Relaxed structures from a DFT study of the etch step (*Si)3SiBr + HBr(g) → (*Si)2SiBr2 + *SiH (HBr breaking the Si-Si back bond) on Si(111), with one H on each top Si atom

They can include metastable forms, forms that only their symmetry keeps from distorting, and reference structures, such as a clean host or a free molecule. Many lattices were held, and may come from another functional. Learned potentials proposed many of the starting structures, and made any amorphous part.

A slab (2 Br, 18 H and 54 Si atoms), relaxed in r2SCAN+rVV10 with the first 27 atoms held:
74
Lattice="11.531 0 0 -5.7655 9.9861 0 0 0 27.5" pbc="T T F"
H 1.922 1.11 6
H 5.765 1.11 6
H 9.609 1.11 6
H 0 4.438 6
H 3.844 4.438 6
H 7.687 4.438 6
H -1.922 7.767 6
H 1.922 7.767 6
H 5.766 7.767 6
Si 1.922 1.11 7.496
Si 5.765 1.11 7.496
Si 9.609 1.11 7.496
Si 0 4.438 7.496
Si 3.844 4.438 7.496
Si 7.687 4.438 7.496
Si -1.922 7.767 7.496
Si 1.922 7.767 7.496
Si 5.766 7.767 7.496
Si 0 0 8.28
Si 3.844 0 8.28
Si 7.687 0 8.28
Si -1.922 3.329 8.28
Si 1.922 3.329 8.28
Si 5.766 3.329 8.28
Si -3.844 6.657 8.28
Si 0 6.657 8.28
Si 3.844 6.657 8.28
Si 0 0 10.627
Si 7.688 0.002 10.629
Si -1.922 3.327 10.629
Si 1.921 3.327 10.628
Si 5.77 3.327 10.629
Si -3.839 6.659 10.627
Si 0.001 6.658 10.627
Si 3.844 6.659 10.627
Si -1.92 9.982 10.627
Si 0 2.218 11.415
Si 3.846 2.217 11.405
Si 7.69 2.219 11.426
Si -1.918 5.546 11.412
Si 1.925 5.546 11.411
Si 5.768 5.548 11.404
Si -3.843 8.877 11.414
Si 0.004 8.876 11.413
Si 3.845 8.877 11.415
Si 0 2.217 13.766
Si 3.847 2.198 13.755
Si 7.69 2.22 13.781
Si -1.915 5.549 13.76
Si 1.915 5.552 13.765
Si 5.785 5.557 13.754
Si -3.841 8.876 13.764
Si 0.004 8.873 13.762
Si 3.846 8.879 13.766
Si 1.92 1.108 14.53
Si 5.769 1.101 14.533
Si 9.613 1.109 14.537
Si 0.001 4.433 14.533
Si 3.856 4.432 14.462
Si 7.698 4.444 14.53
Si -1.918 7.766 14.526
Si 1.927 7.769 14.533
Si 5.767 7.771 14.53
H 1.929 1.106 16.024
H 5.744 1.085 16.025
H 9.621 1.104 16.031
H -0.003 4.44 16.026
H 7.701 4.476 16.022
H -1.917 7.765 16.02
H 1.92 7.769 16.027
H 5.772 7.763 16.023
Br 3.858 4.429 16.735
H 5.95 3.259 17.767
Br 7.031 2.671 18.498

A slab (2 Br, 18 H and 54 Si atoms), relaxed in r2SCAN+rVV10 with the first 27 atoms held:
74
Lattice="11.531 0 0 -5.7655 9.9861 0 0 0 27.5" pbc="T T F"
H 1.922 1.11 6
H 5.765 1.11 6
H 9.609 1.11 6
H 0 4.438 6
H 3.844 4.438 6
H 7.687 4.438 6
H -1.922 7.767 6
H 1.922 7.767 6
H 5.766 7.767 6
Si 1.922 1.11 7.496
Si 5.765 1.11 7.496
Si 9.609 1.11 7.496
Si 0 4.438 7.496
Si 3.844 4.438 7.496
Si 7.687 4.438 7.496
Si -1.922 7.767 7.496
Si 1.922 7.767 7.496
Si 5.766 7.767 7.496
Si 0 0 8.28
Si 3.844 0 8.28
Si 7.687 0 8.28
Si -1.922 3.329 8.28
Si 1.922 3.329 8.28
Si 5.766 3.329 8.28
Si -3.844 6.657 8.28
Si 0 6.657 8.28
Si 3.844 6.657 8.28
Si 3.846 0.015 10.636
Si 1.883 3.349 10.586
Si 5.764 3.322 10.634
Si 9.583 3.316 10.642
Si -3.833 6.656 10.629
Si -0.014 6.686 10.635
Si 3.855 6.655 10.625
Si -5.756 9.974 10.627
Si 1.933 9.979 10.64
Si -0.005 2.213 11.383
Si 3.793 2.26 11.353
Si -1.917 5.539 11.422
Si 5.778 5.541 11.41
Si 1.914 5.556 11.362
Si -3.829 8.873 11.42
Si 3.858 8.867 11.429
Si 7.664 2.193 11.475
Si 0.007 8.907 11.46
Si 0.074 2.201 13.715
Si 3.773 2.252 13.684
Si 1.95 5.485 13.689
Si 7.776 2.188 13.85
Si -1.893 5.522 13.773
Si 5.817 5.529 13.761
Si 0.07 8.786 13.823
Si 3.878 8.847 13.783
Si -3.802 8.853 13.772
H 5.056 1.527 13.884
Si 1.951 1.082 14.528
Si 9.737 1.097 14.521
Si 0.041 4.404 14.507
Si 3.874 4.441 14.473
Si 1.987 7.644 14.514
Si 5.808 7.743 14.538
Si 7.721 4.417 14.571
Si -1.891 7.735 14.562
Si 6.516 0.642 15.106
H 7.574 0.047 15.976
H 1.912 1.13 16.017
H 9.812 1.128 16.011
H 0.067 4.404 16
H 1.971 7.571 16.003
H 5.814 7.741 16.031
H 7.714 4.466 16.063
H -1.921 7.721 16.055
Br 5.131 1.312 16.739
Br 3.72 4.671 16.706

A slab (2 Br, 18 H and 54 Si atoms), relaxed in r2SCAN+rVV10 with the first 27 atoms held:
74
Lattice="11.531 0 0 -5.7655 9.9861 0 0 0 27.5" pbc="T T F"
H 1.922 1.11 6
H 5.765 1.11 6
H 9.609 1.11 6
H 0 4.438 6
H 3.844 4.438 6
H 7.687 4.438 6
H -1.922 7.767 6
H 1.922 7.767 6
H 5.766 7.767 6
Si 1.922 1.11 7.496
Si 5.765 1.11 7.496
Si 9.609 1.11 7.496
Si 0 4.438 7.496
Si 3.844 4.438 7.496
Si 7.687 4.438 7.496
Si -1.922 7.767 7.496
Si 1.922 7.767 7.496
Si 5.766 7.767 7.496
Si 0 0 8.28
Si 3.844 0 8.28
Si 7.687 0 8.28
Si -1.922 3.329 8.28
Si 1.922 3.329 8.28
Si 5.766 3.329 8.28
Si -3.844 6.657 8.28
Si 0 6.657 8.28
Si 3.844 6.657 8.28
Si -1.925 3.337 10.622
Si 1.914 3.341 10.628
Si 5.764 3.342 10.633
Si 0.017 6.629 10.633
Si 3.844 6.647 10.65
Si 7.672 6.643 10.636
Si -1.927 9.981 10.604
Si 1.942 9.98 10.623
Si 5.755 9.984 10.625
Si 0.002 8.871 11.327
Si -0.008 2.222 11.4
Si 3.844 2.214 11.379
Si 7.686 2.217 11.396
Si -1.925 5.552 11.42
Si -3.842 8.876 11.365
Si 3.849 8.865 11.449
Si 1.942 5.533 11.496
Si 5.752 5.54 11.486
Si 0.028 8.78 13.634
Si -0.024 2.246 13.742
Si 7.748 2.259 13.74
Si 3.6 2.521 13.692
Si -3.821 8.913 13.686
Si -1.925 5.562 13.772
Si 3.861 8.865 13.812
Si 1.95 5.532 13.894
Si 5.764 5.569 13.87
H 4.716 1.55 14.355
Si 1.886 1.13 14.477
Si 9.63 1.11 14.528
Si -1.919 7.801 14.488
Si 6.107 0.865 14.589
Si -0.018 4.446 14.561
Si 7.698 4.454 14.575
Si 1.915 7.775 14.564
Si 5.837 7.821 14.556
Si 3.888 4.596 14.94
H 1.888 1.107 15.966
H 9.615 1.158 16.021
H -1.886 7.858 15.98
H 1.621 8.013 15.999
H 6.027 7.975 16.02
H 6.117 0.785 16.072
H -0.073 4.393 16.053
H 7.755 4.404 16.065
Br 4.243 3.122 16.714
Br 3.776 6.312 16.713

A slab (2 Br, 18 H and 54 Si atoms), relaxed in r2SCAN+rVV10 with the first 27 atoms held:
74
Lattice="11.531 0 0 -5.7655 9.9861 0 0 0 27.5" pbc="T T F"
H 1.922 1.11 6
H 5.765 1.11 6
H 9.609 1.11 6
H 0 4.438 6
H 3.844 4.438 6
H 7.687 4.438 6
H -1.922 7.767 6
H 1.922 7.767 6
H 5.766 7.767 6
Si 1.922 1.11 7.496
Si 5.765 1.11 7.496
Si 9.609 1.11 7.496
Si 0 4.438 7.496
Si 3.844 4.438 7.496
Si 7.687 4.438 7.496
Si -1.922 7.767 7.496
Si 1.922 7.767 7.496
Si 5.766 7.767 7.496
Si 0 0 8.28
Si 3.844 0 8.28
Si 7.687 0 8.28
Si -1.922 3.329 8.28
Si 1.922 3.329 8.28
Si 5.766 3.329 8.28
Si -3.844 6.657 8.28
Si 0 6.657 8.28
Si 3.844 6.657 8.28
Si 7.697 0.013 10.623
Si 11.522 0.013 10.623
Si -1.922 3.337 10.628
Si 1.929 3.335 10.637
Si 5.757 3.333 10.637
Si 0.028 6.626 10.645
Si 7.658 6.625 10.645
Si -1.922 9.941 10.569
Si 3.844 6.665 10.655
Si 3.843 2.154 11.319
Si -3.847 8.866 11.336
Si 0.004 8.868 11.336
Si 0.002 2.234 11.415
Si 7.686 2.234 11.415
Si -1.922 5.553 11.422
Si 3.845 8.89 11.436
Si 1.964 5.537 11.519
Si 5.724 5.535 11.52
Si 3.846 2.129 13.635
Si -3.807 8.938 13.646
Si -0.033 8.937 13.646
Si 0.001 2.267 13.765
Si 7.688 2.267 13.765
H 3.848 3.624 13.814
Si -1.921 5.585 13.773
Si 3.844 8.927 13.793
Si 1.907 5.642 13.928
Si 5.783 5.644 13.928
Si 1.918 1.13 14.478
Si 5.773 1.127 14.477
Si 9.61 1.164 14.534
Si -1.92 7.826 14.473
Si 1.844 7.912 14.519
Si 5.847 7.913 14.519
Si -0.016 4.47 14.585
Si 7.705 4.471 14.585
Si 3.846 5.113 15.22
H 1.936 1.021 15.963
H 5.755 1.018 15.962
H 9.61 1.168 16.028
H -1.919 7.884 15.966
H 1.644 8.082 15.981
H 6.044 8.081 15.983
H -0.084 4.423 16.077
H 7.774 4.424 16.077
Br 3.853 3.341 16.628
Br 3.842 6.615 16.947

A slab (2 Br, 18 H and 54 Si atoms), relaxed in r2SCAN+rVV10 with the first 27 atoms held:
74
Lattice="11.531 0 0 -5.7655 9.9861 0 0 0 27.5" pbc="T T F"
H 1.922 1.11 6
H 5.765 1.11 6
H 9.609 1.11 6
H 0 4.438 6
H 3.844 4.438 6
H 7.687 4.438 6
H -1.922 7.767 6
H 1.922 7.767 6
H 5.766 7.767 6
Si 1.922 1.11 7.496
Si 5.765 1.11 7.496
Si 9.609 1.11 7.496
Si 0 4.438 7.496
Si 3.844 4.438 7.496
Si 7.687 4.438 7.496
Si -1.922 7.767 7.496
Si 1.922 7.767 7.496
Si 5.766 7.767 7.496
Si 0 0 8.28
Si 3.844 0 8.28
Si 7.687 0 8.28
Si -1.922 3.329 8.28
Si 1.922 3.329 8.28
Si 5.766 3.329 8.28
Si -3.844 6.657 8.28
Si 0 6.657 8.28
Si 3.844 6.657 8.28
Si 0.001 0 10.628
Si 7.686 0 10.627
Si -1.922 3.328 10.629
Si 1.919 3.327 10.628
Si 5.767 3.328 10.627
Si -3.839 6.659 10.628
Si -0.003 6.659 10.627
Si 3.844 6.66 10.627
Si -1.922 9.983 10.627
Si -0.001 2.218 11.416
Si 3.843 2.219 11.407
Si 7.688 2.217 11.415
Si -1.921 5.546 11.418
Si 1.922 5.547 11.407
Si 5.768 5.549 11.407
Si -3.844 8.877 11.418
Si 0.001 8.877 11.417
Si 3.843 8.879 11.411
Si 0.001 2.216 13.767
Si 3.845 2.202 13.76
Si 7.688 2.217 13.762
Si -1.92 5.547 13.77
Si 1.911 5.553 13.758
Si 5.785 5.56 13.759
Si -3.841 8.876 13.768
Si -0.002 8.874 13.768
Si 3.841 8.878 13.76
Si 1.92 1.108 14.536
Si 5.772 1.107 14.533
Si 9.609 1.109 14.528
Si 0 4.432 14.533
Si 3.851 4.44 14.458
Si 7.693 4.431 14.532
Si -1.922 7.765 14.536
Si 1.923 7.769 14.53
Si 5.762 7.777 14.53
H 1.925 1.101 16.03
H 5.769 1.108 16.027
H 9.607 1.109 16.023
H 0.004 4.44 16.027
H 7.694 4.425 16.025
H -1.924 7.764 16.03
H 1.92 7.765 16.023
H 5.757 7.784 16.022
Br 3.863 4.447 16.729
H 5.923 5.69 17.703
Br 6.95 6.284 18.503

A slab (2 Br, 18 H and 54 Si atoms), relaxed in r2SCAN+rVV10 with the first 27 atoms held:
74
Lattice="11.531 0 0 -5.7655 9.9861 0 0 0 27.5" pbc="T T F"
H 1.922 1.11 6
H 5.765 1.11 6
H 9.609 1.11 6
H 0 4.438 6
H 3.844 4.438 6
H 7.687 4.438 6
H -1.922 7.767 6
H 1.922 7.767 6
H 5.766 7.767 6
Si 1.922 1.11 7.496
Si 5.765 1.11 7.496
Si 9.609 1.11 7.496
Si 0 4.438 7.496
Si 3.844 4.438 7.496
Si 7.687 4.438 7.496
Si -1.922 7.767 7.496
Si 1.922 7.767 7.496
Si 5.766 7.767 7.496
Si 0 0 8.28
Si 3.844 0 8.28
Si 7.687 0 8.28
Si -1.922 3.329 8.28
Si 1.922 3.329 8.28
Si 5.766 3.329 8.28
Si -3.844 6.657 8.28
Si 0 6.657 8.28
Si 3.844 6.657 8.28
Si 0.002 -0.001 10.627
Si -1.921 3.328 10.628
Si 1.922 3.328 10.628
Si 5.768 3.327 10.628
Si -3.84 6.658 10.628
Si -0.002 6.658 10.628
Si 3.845 6.657 10.628
Si -1.921 9.983 10.628
Si 1.921 9.984 10.626
Si 0.001 2.218 11.415
Si 3.845 2.218 11.409
Si 7.69 2.216 11.411
Si -1.92 5.546 11.417
Si 1.923 5.547 11.409
Si 5.769 5.547 11.41
Si -3.842 8.876 11.417
Si 0.001 8.876 11.416
Si 3.844 8.877 11.41
Si 0.002 2.217 13.765
Si 3.847 2.203 13.762
Si 7.69 2.214 13.758
Si -1.918 5.546 13.768
Si 1.913 5.555 13.761
Si 5.787 5.556 13.763
Si -3.84 8.875 13.768
Si -0.001 8.873 13.767
Si 3.844 8.877 13.757
Si 1.92 1.107 14.534
Si 5.773 1.105 14.531
Si 9.612 1.107 14.523
Si 0.002 4.433 14.533
Si 3.852 4.439 14.465
Si 7.697 4.426 14.529
Si -1.921 7.763 14.534
Si 1.927 7.771 14.531
Si 5.763 7.775 14.528
H 1.925 1.107 16.028
H 5.771 1.106 16.025
H 9.609 1.105 16.018
H 0.005 4.436 16.026
H 7.702 4.412 16.021
H -1.919 7.765 16.028
H 1.927 7.77 16.025
H 5.753 7.786 16.02
Br 3.843 4.44 16.739
H 5.924 5.62 17.752
Br 6.979 6.228 18.505
